Relaxed crystal structures

U3NbSb5 (P63/mcm), relaxed in r2SCAN+rVV10:
{"group": "P6_3/mcm", "cell": {"a": 9.269, "c": 6.106}, "sites": [["U", "6g", 0.383, 0, 0.25], ["Nb", "2b", 0, 0, 0], ["Sb", "4d", "1/3", "2/3", 0], ["Sb", "6g", 0.7358, 0, 0.25]]}

La3NbSb5 (P-62m), no spin, relaxed in r2SCAN+rVV10:
{"group": "P-62m", "cell": {"a": 9.58, "c": 6.265}, "sites": [["La", "3f", 0.3839, 0, 0], ["La", "3g", 0.6188, 0, 0.5], ["Nb", "2e", 0, 0, 0.2366], ["Sb", "4h", "1/3", "2/3", 0.2498], ["Sb", "3f", 0.744, 0, 0], ["Sb", "3g", 0.2527, 0, 0.5]]}

La3NbSb5 (P63/mcm), relaxed in PBE:
{"group": "P6_3/mcm", "cell": {"a": 9.609, "c": 6.295}, "sites": [["La", "6g", 0.3816, 0, 0.25], ["Nb", "2b", 0, 0, 0], ["Sb", "4d", "1/3", "2/3", 0], ["Sb", "6g", 0.7446, 0, 0.25]]}

Th3HfSb5 (P63/mcm), relaxed in r2SCAN+rVV10:
{"group": "P6_3/mcm", "cell": {"a": 9.453, "c": 6.285}, "sites": [["Th", "6g", 0.3801, 0, 0.25], ["Hf", "2b", 0, 0, 0], ["Sb", "4d", "1/3", "2/3", 0], ["Sb", "6g", 0.734, 0, 0.25]]}

Th3ScSb5 (P63/mcm), relaxed in r2SCAN+rVV10:
{"group": "P6_3/mcm", "cell": {"a": 9.453, "c": 6.349}, "sites": [["Th", "6g", 0.382, 0, 0.25], ["Sc", "2b", 0, 0, 0], ["Sb", "4d", "1/3", "2/3", 0], ["Sb", "6g", 0.7345, 0, 0.25]]}

Th3PaSb5 (P63/mcm), relaxed in r2SCAN+rVV10:
{"group": "P6_3/mcm", "cell": {"a": 9.63, "c": 6.279}, "sites": [["Th", "6g", 0.3774, 0, 0.25], ["Pa", "2b", 0, 0, 0], ["Sb", "4d", "1/3", "2/3", 0], ["Sb", "6g", 0.7188, 0, 0.25]]}

U3HfSb5 (P63/mcm), relaxed in r2SCAN+rVV10:
{"group": "P6_3/mcm", "cell": {"a": 9.32, "c": 6.19}, "sites": [["U", "6g", 0.3869, 0, 0.25], ["Hf", "2b", 0, 0, 0], ["Sb", "4d", "1/3", "2/3", 0], ["Sb", "6g", 0.7332, 0, 0.25]]}

PaU3Sb5 (P63/mcm), relaxed in r2SCAN+rVV10:
{"group": "P6_3/mcm", "cell": {"a": 9.53, "c": 6.199}, "sites": [["U", "6g", 0.3869, 0, 0.25], ["Pa", "2b", 0, 0, 0], ["Sb", "4d", "1/3", "2/3", 0], ["Sb", "6g", 0.721, 0, 0.25]]}

Th3USb5 (P63/mcm), relaxed in r2SCAN+rVV10:
{"group": "P6_3/mcm", "cell": {"a": 9.642, "c": 6.288}, "sites": [["Th", "6g", 0.379, 0, 0.25], ["U", "2b", 0, 0, 0], ["Sb", "4d", "1/3", "2/3", 0], ["Sb", "6g", 0.7189, 0, 0.25]]}

Pa3USb5 (P63/mcm), relaxed in r2SCAN+rVV10:
{"group": "P6_3/mcm", "cell": {"a": 9.497, "c": 6.128}, "sites": [["Pa", "6g", 0.3865, 0, 0.25], ["U", "2b", 0, 0, 0], ["Sb", "4d", "1/3", "2/3", 0], ["Sb", "6g", 0.7186, 0, 0.25]]}

ThPa3Sb5 (P63/mcm), relaxed in r2SCAN+rVV10:
{"group": "P6_3/mcm", "cell": {"a": 9.518, "c": 6.299}, "sites": [["Pa", "6g", 0.3869, 0, 0.25], ["Th", "2b", 0, 0, 0], ["Sb", "4d", "1/3", "2/3", 0], ["Sb", "6g", 0.7141, 0, 0.25]]}

Pa3USb5 (P63/mcm), relaxed in PBE:
{"group": "P6_3/mcm", "cell": {"a": 9.452, "c": 6.153}, "sites": [["Pa", "6g", 0.3816, 0, 0.25], ["U", "2b", 0, 0, 0], ["Sb", "4d", "1/3", "2/3", 0], ["Sb", "6g", 0.7161, 0, 0.25]]}

Th3ZrSb5 (P63/mcm), relaxed in r2SCAN+rVV10:
{"group": "P6_3/mcm", "cell": {"a": 9.472, "c": 6.296}, "sites": [["Th", "6g", 0.3795, 0, 0.25], ["Zr", "2b", 0, 0, 0], ["Sb", "4d", "1/3", "2/3", 0], ["Sb", "6g", 0.7315, 0, 0.25]]}
